Relaxed structures: Fm-3m TiN(100) on I4/mmm Ba2ZrO4(001)

2 cells of TiN(100) on 1 of Ba2ZrO4(001), with [010] along [010]; the film is strained by −1.2% and −1.2% in the plane and +0.6% along its normal. The learned potential PET-MAD placed the film on the substrate, for up to three pairs of terminations. DFT then relaxed up to 6 Å on each side of the interface, with the rest of the substrate held and the rest of the film rigid, and the same atoms of each slab alone.

The interface (6 Ba, 12 N, 12 O, 12 Ti and 3 Zr atoms), relaxed in r2SCAN+rVV10:
45
Lattice="4.1816 0 0 0 4.1816 0 0 0 44.8" pbc="T T F"
O 4.17 0.004 7.069
Ba 2.094 2.093 7.188
Zr 4.179 0.002 9.134
O 4.175 2.093 9.139
O 2.086 4.179 9.137
Ba 2.088 2.091 11.142
O 4.176 0.008 11.284
O 2.091 2.091 13.747
Ba 0 0 13.883
O 2.091 0 15.866
O 0 2.091 15.866
Zr 2.091 2.091 15.866
Ba 0 0 17.848
O 2.091 2.091 17.984
O 0.001 4.174 20.471
Ba 2.092 2.085 20.587
O 0.002 2.083 22.568
Zr 0.002 4.174 22.589
O 2.092 4.174 22.568
Ba 2.092 2.083 24.467
O 0.001 4.175 24.709
Ti 0.001 4.175 26.921
N 0.001 2.085 26.996
N 2.092 4.175 26.996
Ti 2.092 2.085 27.309
N 0.001 4.176 29.119
Ti 0 2.086 29.215
N 2.091 2.085 29.223
Ti 2.092 4.176 29.215
N 0.002 2.087 31.343
Ti 2.093 2.086 31.291
Ti 0.001 4.177 31.276
N 2.092 4.177 31.343
N 2.093 2.087 33.424
N 0.003 4.177 33.424
Ti 0.001 2.088 33.457
Ti 2.092 4.178 33.457
Ti 2.09 2.085 35.542
Ti 4.181 4.176 35.542
N 0.001 2.085 35.563
N 2.092 4.176 35.563
Ti 0.001 2.084 37.556
Ti 2.092 4.175 37.556
N 2.093 2.087 37.753
N 0.002 4.178 37.753

The strained slab of Fm-3m TiN(100) alone (12 N and 12 Ti atoms), relaxed in r2SCAN+rVV10:
24
Lattice="4.1816 0 0 0 4.1816 0 0 0 24" pbc="T T F"
N 0.004 2.077 6.641
N 2.095 4.168 6.641
Ti 2.095 2.077 6.813
Ti 0.004 4.168 6.813
N 2.095 2.077 8.792
N 0.004 4.168 8.792
Ti 0.004 2.077 8.861
Ti 2.095 4.168 8.861
Ti 2.095 2.078 10.912
Ti 0.004 4.168 10.912
N 0.004 2.078 10.974
N 2.095 4.168 10.974
N 2.096 2.077 13.048
N 0.005 4.168 13.048
Ti 0.004 2.078 13.081
Ti 2.095 4.169 13.081
N 0.003 2.075 15.187
Ti 2.092 2.075 15.166
Ti 0.002 4.166 15.166
N 2.094 4.166 15.187
Ti 0.004 2.075 17.18
Ti 2.095 4.166 17.18
N 2.095 2.077 17.377
N 0.004 4.168 17.377
